Relaxed structures from a DFT study of RuAl (Pm-3m); in compression along [100]

They can include metastable forms, forms that only their symmetry keeps from distorting, and reference structures, such as a clean host or a free molecule. Many lattices were held, and may come from another functional.

The crystal (RuAl), relaxed in r2SCAN with its compressive strain held at 0.8% and its other strains free:
{"group": "P4/mmm", "cell": {"a": 2.989, "c": 2.957}, "sites": [["Al", "1d", 0.5, 0.5, 0.5], ["Ru", "1a", 0, 0, 0]]}

The crystal (RuAl), relaxed in r2SCAN with its compressive strain held at 2% and its other strains free:
{"group": "P4/mmm", "cell": {"a": 3.0, "c": 2.921}, "sites": [["Al", "1d", 0.5, 0.5, 0.5], ["Ru", "1a", 0, 0, 0]]}

The crystal (RuAl), relaxed in r2SCAN with its compressive strain held at 4% and its other strains free:
{"group": "P4/mmm", "cell": {"a": 3.021, "c": 2.862}, "sites": [["Al", "1d", 0.5, 0.5, 0.5], ["Ru", "1a", 0, 0, 0]]}

The crystal (RuAl), relaxed in r2SCAN with its compressive strain held at 6% and its other strains free:
{"group": "P4/mmm", "cell": {"a": 3.041, "c": 2.802}, "sites": [["Al", "1d", 0.5, 0.5, 0.5], ["Ru", "1a", 0, 0, 0]]}

The crystal (RuAl), relaxed in r2SCAN with its compressive strain held at 8% and its other strains free:
{"group": "P4/mmm", "cell": {"a": 3.061, "c": 2.742}, "sites": [["Al", "1d", 0.5, 0.5, 0.5], ["Ru", "1a", 0, 0, 0]]}

The crystal (RuAl), relaxed in r2SCAN with its compressive strain held at 10% and its other strains free:
{"group": "P4/mmm", "cell": {"a": 3.082, "c": 2.683}, "sites": [["Al", "1d", 0.5, 0.5, 0.5], ["Ru", "1a", 0, 0, 0]]}

The crystal (RuAl), relaxed in r2SCAN with its compressive strain held at 12% and its other strains free:
{"group": "P4/mmm", "cell": {"a": 3.104, "c": 2.623}, "sites": [["Al", "1d", 0.5, 0.5, 0.5], ["Ru", "1a", 0, 0, 0]]}

The crystal (RuAl), relaxed in r2SCAN with its compressive strain held at 14% and its other strains free:
{"group": "P4/mmm", "cell": {"a": 3.13, "c": 2.564}, "sites": [["Al", "1d", 0.5, 0.5, 0.5], ["Ru", "1a", 0, 0, 0]]}

The crystal (RuAl), relaxed in r2SCAN with its compressive strain held at 16% and its other strains free:
{"group": "P4/mmm", "cell": {"a": 3.163, "c": 2.504}, "sites": [["Al", "1d", 0.5, 0.5, 0.5], ["Ru", "1a", 0, 0, 0]]}

The crystal (RuAl), relaxed in r2SCAN with its compressive strain held at 18% and its other strains free:
{"group": "P4/mmm", "cell": {"a": 3.202, "c": 2.444}, "sites": [["Al", "1d", 0.5, 0.5, 0.5], ["Ru", "1a", 0, 0, 0]]}

The crystal (RuAl), relaxed in r2SCAN with its compressive strain held at 20% and its other strains free:
{"group": "P4/mmm", "cell": {"a": 3.273, "c": 2.385}, "sites": [["Al", "1d", 0.5, 0.5, 0.5], ["Ru", "1a", 0, 0, 0]]}

The crystal (RuAl), relaxed in r2SCAN with its compressive strain held at 22% and its other strains free:
{"group": "P4/mmm", "cell": {"a": 3.337, "c": 2.325}, "sites": [["Al", "1d", 0.5, 0.5, 0.5], ["Ru", "1a", 0, 0, 0]]}

The crystal (RuAl), relaxed in r2SCAN with its compressive strain held at 19% and its other strains free:
{"group": "P4/mmm", "cell": {"a": 3.235, "c": 2.415}, "sites": [["Al", "1d", 0.5, 0.5, 0.5], ["Ru", "1a", 0, 0, 0]]}

The crystal (RuAl), relaxed in r2SCAN with its compressive strain held at 19.5% and its other strains free:
{"group": "P4/mmm", "cell": {"a": 3.254, "c": 2.4}, "sites": [["Al", "1d", 0.5, 0.5, 0.5], ["Ru", "1a", 0, 0, 0]]}

The crystal (RuAl), relaxed in r2SCAN with its compressive strain held at 24% and its other strains free:
{"group": "P4/mmm", "cell": {"a": 3.394, "c": 2.266}, "sites": [["Al", "1d", 0.5, 0.5, 0.5], ["Ru", "1a", 0, 0, 0]]}

The crystal (RuAl), relaxed in r2SCAN with its compressive strain held at 26% and its other strains free:
{"group": "P4/mmm", "cell": {"a": 3.448, "c": 2.206}, "sites": [["Al", "1d", 0.5, 0.5, 0.5], ["Ru", "1a", 0, 0, 0]]}

The crystal (RuAl), relaxed in r2SCAN with its compressive strain held at 28% and its other strains free:
{"group": "P4/mmm", "cell": {"a": 3.493, "c": 2.146}, "sites": [["Al", "1d", 0.5, 0.5, 0.5], ["Ru", "1a", 0, 0, 0]]}

The crystal (RuAl), relaxed in r2SCAN with its compressive strain held at 30% and its other strains free:
{"group": "P4/mmm", "cell": {"a": 3.561, "c": 2.087}, "sites": [["Al", "1d", 0.5, 0.5, 0.5], ["Ru", "1a", 0, 0, 0]]}

The crystal (RuAl), relaxed in PBEsol with its compressive strain held at 0.8% and its other strains free:
{"group": "P4/mmm", "cell": {"a": 2.985, "c": 2.953}, "sites": [["Al", "1d", 0.5, 0.5, 0.5], ["Ru", "1a", 0, 0, 0]]}

The crystal (RuAl), relaxed in PBEsol with its compressive strain held at 2% and its other strains free:
{"group": "P4/mmm", "cell": {"a": 2.997, "c": 2.917}, "sites": [["Al", "1d", 0.5, 0.5, 0.5], ["Ru", "1a", 0, 0, 0]]}

The crystal (RuAl), relaxed in PBEsol with its compressive strain held at 4% and its other strains free:
{"group": "P4/mmm", "cell": {"a": 3.018, "c": 2.858}, "sites": [["Al", "1d", 0.5, 0.5, 0.5], ["Ru", "1a", 0, 0, 0]]}

The crystal (RuAl), relaxed in PBEsol with its compressive strain held at 6% and its other strains free:
{"group": "P4/mmm", "cell": {"a": 3.039, "c": 2.798}, "sites": [["Al", "1d", 0.5, 0.5, 0.5], ["Ru", "1a", 0, 0, 0]]}

The crystal (RuAl), relaxed in PBEsol with its compressive strain held at 8% and its other strains free:
{"group": "P4/mmm", "cell": {"a": 3.059, "c": 2.739}, "sites": [["Al", "1d", 0.5, 0.5, 0.5], ["Ru", "1a", 0, 0, 0]]}

The crystal (RuAl), relaxed in PBEsol with its compressive strain held at 10% and its other strains free:
{"group": "P4/mmm", "cell": {"a": 3.081, "c": 2.679}, "sites": [["Al", "1d", 0.5, 0.5, 0.5], ["Ru", "1a", 0, 0, 0]]}

The crystal (RuAl), relaxed in PBEsol with its compressive strain held at 12% and its other strains free:
{"group": "P4/mmm", "cell": {"a": 3.104, "c": 2.62}, "sites": [["Al", "1d", 0.5, 0.5, 0.5], ["Ru", "1a", 0, 0, 0]]}

The crystal (RuAl), relaxed in PBEsol with its compressive strain held at 14% and its other strains free:
{"group": "P4/mmm", "cell": {"a": 3.131, "c": 2.56}, "sites": [["Al", "1d", 0.5, 0.5, 0.5], ["Ru", "1a", 0, 0, 0]]}

The crystal (RuAl), relaxed in PBEsol with its compressive strain held at 16% and its other strains free:
{"group": "P4/mmm", "cell": {"a": 3.165, "c": 2.501}, "sites": [["Al", "1d", 0.5, 0.5, 0.5], ["Ru", "1a", 0, 0, 0]]}

The crystal (RuAl), relaxed in PBEsol with its compressive strain held at 18% and its other strains free:
{"group": "P4/mmm", "cell": {"a": 3.205, "c": 2.441}, "sites": [["Al", "1d", 0.5, 0.5, 0.5], ["Ru", "1a", 0, 0, 0]]}

The crystal (RuAl), relaxed in PBEsol with its compressive strain held at 20% and its other strains free:
{"group": "P4/mmm", "cell": {"a": 3.275, "c": 2.382}, "sites": [["Al", "1d", 0.5, 0.5, 0.5], ["Ru", "1a", 0, 0, 0]]}

The crystal (RuAl), relaxed in PBEsol with its compressive strain held at 22% and its other strains free:
{"group": "P4/mmm", "cell": {"a": 3.333, "c": 2.322}, "sites": [["Al", "1d", 0.5, 0.5, 0.5], ["Ru", "1a", 0, 0, 0]]}

The crystal (RuAl), relaxed in PBEsol with its compressive strain held at 19% and its other strains free:
{"group": "P4/mmm", "cell": {"a": 3.238, "c": 2.411}, "sites": [["Al", "1d", 0.5, 0.5, 0.5], ["Ru", "1a", 0, 0, 0]]}

The crystal (RuAl), relaxed in PBEsol with its compressive strain held at 24% and its other strains free:
{"group": "P4/mmm", "cell": {"a": 3.386, "c": 2.262}, "sites": [["Al", "1d", 0.5, 0.5, 0.5], ["Ru", "1a", 0, 0, 0]]}

The crystal (RuAl), relaxed in PBEsol with its compressive strain held at 26% and its other strains free:
{"group": "P4/mmm", "cell": {"a": 3.438, "c": 2.203}, "sites": [["Al", "1d", 0.5, 0.5, 0.5], ["Ru", "1a", 0, 0, 0]]}

The crystal (RuAl), relaxed in PBEsol with its compressive strain held at 28% and its other strains free:
{"group": "P4/mmm", "cell": {"a": 3.48, "c": 2.143}, "sites": [["Al", "1d", 0.5, 0.5, 0.5], ["Ru", "1a", 0, 0, 0]]}

The crystal (RuAl), relaxed in PBEsol with its compressive strain held at 30% and its other strains free:
{"group": "P4/mmm", "cell": {"a": 3.542, "c": 2.084}, "sites": [["Al", "1d", 0.5, 0.5, 0.5], ["Ru", "1a", 0, 0, 0]]}

The crystal (RuAl), relaxed in RPBE with its compressive strain held at 0.8% and its other strains free:
{"group": "P4/mmm", "cell": {"a": 3.028, "c": 2.996}, "sites": [["Al", "1d", 0.5, 0.5, 0.5], ["Ru", "1a", 0, 0, 0]]}

The crystal (RuAl), relaxed in RPBE with its compressive strain held at 2% and its other strains free:
{"group": "P4/mmm", "cell": {"a": 3.04, "c": 2.96}, "sites": [["Al", "1d", 0.5, 0.5, 0.5], ["Ru", "1a", 0, 0, 0]]}

The crystal (RuAl), relaxed in RPBE with its compressive strain held at 4% and its other strains free:
{"group": "P4/mmm", "cell": {"a": 3.061, "c": 2.9}, "sites": [["Al", "1d", 0.5, 0.5, 0.5], ["Ru", "1a", 0, 0, 0]]}

The crystal (RuAl), relaxed in RPBE with its compressive strain held at 6% and its other strains free:
{"group": "P4/mmm", "cell": {"a": 3.082, "c": 2.839}, "sites": [["Al", "1d", 0.5, 0.5, 0.5], ["Ru", "1a", 0, 0, 0]]}

The crystal (RuAl), relaxed in RPBE with its compressive strain held at 8% and its other strains free:
{"group": "P4/mmm", "cell": {"a": 3.103, "c": 2.779}, "sites": [["Al", "1d", 0.5, 0.5, 0.5], ["Ru", "1a", 0, 0, 0]]}

The crystal (RuAl), relaxed in RPBE with its compressive strain held at 10% and its other strains free:
{"group": "P4/mmm", "cell": {"a": 3.124, "c": 2.718}, "sites": [["Al", "1d", 0.5, 0.5, 0.5], ["Ru", "1a", 0, 0, 0]]}

The crystal (RuAl), relaxed in RPBE with its compressive strain held at 12% and its other strains free:
{"group": "P4/mmm", "cell": {"a": 3.148, "c": 2.658}, "sites": [["Al", "1d", 0.5, 0.5, 0.5], ["Ru", "1a", 0, 0, 0]]}

The crystal (RuAl), relaxed in RPBE with its compressive strain held at 14% and its other strains free:
{"group": "P4/mmm", "cell": {"a": 3.175, "c": 2.598}, "sites": [["Al", "1d", 0.5, 0.5, 0.5], ["Ru", "1a", 0, 0, 0]]}

The crystal (RuAl), relaxed in RPBE with its compressive strain held at 16% and its other strains free:
{"group": "P4/mmm", "cell": {"a": 3.209, "c": 2.537}, "sites": [["Al", "1d", 0.5, 0.5, 0.5], ["Ru", "1a", 0, 0, 0]]}

The crystal (RuAl), relaxed in RPBE with its compressive strain held at 18% and its other strains free:
{"group": "P4/mmm", "cell": {"a": 3.25, "c": 2.477}, "sites": [["Al", "1d", 0.5, 0.5, 0.5], ["Ru", "1a", 0, 0, 0]]}

The crystal (RuAl), relaxed in RPBE with its compressive strain held at 20% and its other strains free:
{"group": "P4/mmm", "cell": {"a": 3.323, "c": 2.416}, "sites": [["Al", "1d", 0.5, 0.5, 0.5], ["Ru", "1a", 0, 0, 0]]}

The crystal (RuAl), relaxed in RPBE with its compressive strain held at 22% and its other strains free:
{"group": "P4/mmm", "cell": {"a": 3.383, "c": 2.356}, "sites": [["Al", "1d", 0.5, 0.5, 0.5], ["Ru", "1a", 0, 0, 0]]}

The crystal (RuAl), relaxed in RPBE with its compressive strain held at 19% and its other strains free:
{"group": "P4/mmm", "cell": {"a": 3.284, "c": 2.447}, "sites": [["Al", "1d", 0.5, 0.5, 0.5], ["Ru", "1a", 0, 0, 0]]}

The crystal (RuAl), relaxed in RPBE with its compressive strain held at 24% and its other strains free:
{"group": "P4/mmm", "cell": {"a": 3.437, "c": 2.296}, "sites": [["Al", "1d", 0.5, 0.5, 0.5], ["Ru", "1a", 0, 0, 0]]}

The crystal (RuAl), relaxed in RPBE with its compressive strain held at 26% and its other strains free:
{"group": "P4/mmm", "cell": {"a": 3.49, "c": 2.235}, "sites": [["Al", "1d", 0.5, 0.5, 0.5], ["Ru", "1a", 0, 0, 0]]}

The crystal (RuAl), relaxed in RPBE with its compressive strain held at 28% and its other strains free:
{"group": "P4/mmm", "cell": {"a": 3.534, "c": 2.175}, "sites": [["Al", "1d", 0.5, 0.5, 0.5], ["Ru", "1a", 0, 0, 0]]}

The crystal (RuAl), relaxed in RPBE with its compressive strain held at 30% and its other strains free:
{"group": "P4/mmm", "cell": {"a": 3.596, "c": 2.114}, "sites": [["Al", "1d", 0.5, 0.5, 0.5], ["Ru", "1a", 0, 0, 0]]}
